Relaxed crystal structures

Ti5VC3 (C2/m), relaxed in r2SCAN:
{"group": "C2/m", "cell": {"a": 5.238, "b": 9.204, "c": 9.899, "beta": 105.69}, "sites": [["V", "4i", 0.3089, 0, 0.1366], ["Ti", "8j", 0.3072, 0.3355, 0.1246], ["Ti", "4i", 0.7649, 0, 0.3667], ["Ti", "8j", 0.7604, 0.3308, 0.3665], ["C", "4i", 0.038, 0, 0.2466], ["C", "8j", 0.0304, 0.3355, 0.2444]]}

Ti6Ga2C (P4/mmm), relaxed in r2SCAN:
{"group": "P4/mmm", "cell": {"a": 4.143, "c": 7.948}, "sites": [["Ti", "2e", 0, 0.5, 0.5], ["Ti", "2f", 0, 0.5, 0], ["Ti", "2g", 0, 0, 0.2652], ["Ga", "2h", 0.5, 0.5, 0.2514], ["C", "1a", 0, 0, 0]]}

Ti6Ga2C (P-3m1), relaxed in r2SCAN:
{"group": "P-3m1", "cell": {"a": 5.756, "c": 4.724}, "sites": [["Ti", "6i", 0.8301, 0.1699, 0.2572], ["Ga", "2d", "1/3", "2/3", 0.2447], ["C", "1a", 0, 0, 0]]}

Ti4NiC2 (Cmcm), relaxed in r2SCAN:
{"group": "Cmcm", "cell": {"a": 3.08, "b": 10.247, "c": 10.962}, "sites": [["Ti", "4a", 0, 0, 0], ["Ti", "4c", 0, 0.4347, 0.25], ["Ti", "8f", 0, 0.2662, 0.6085], ["Ni", "4c", 0, 0.1124, 0.25], ["C", "8f", 0, 0.3651, 0.0605]]}
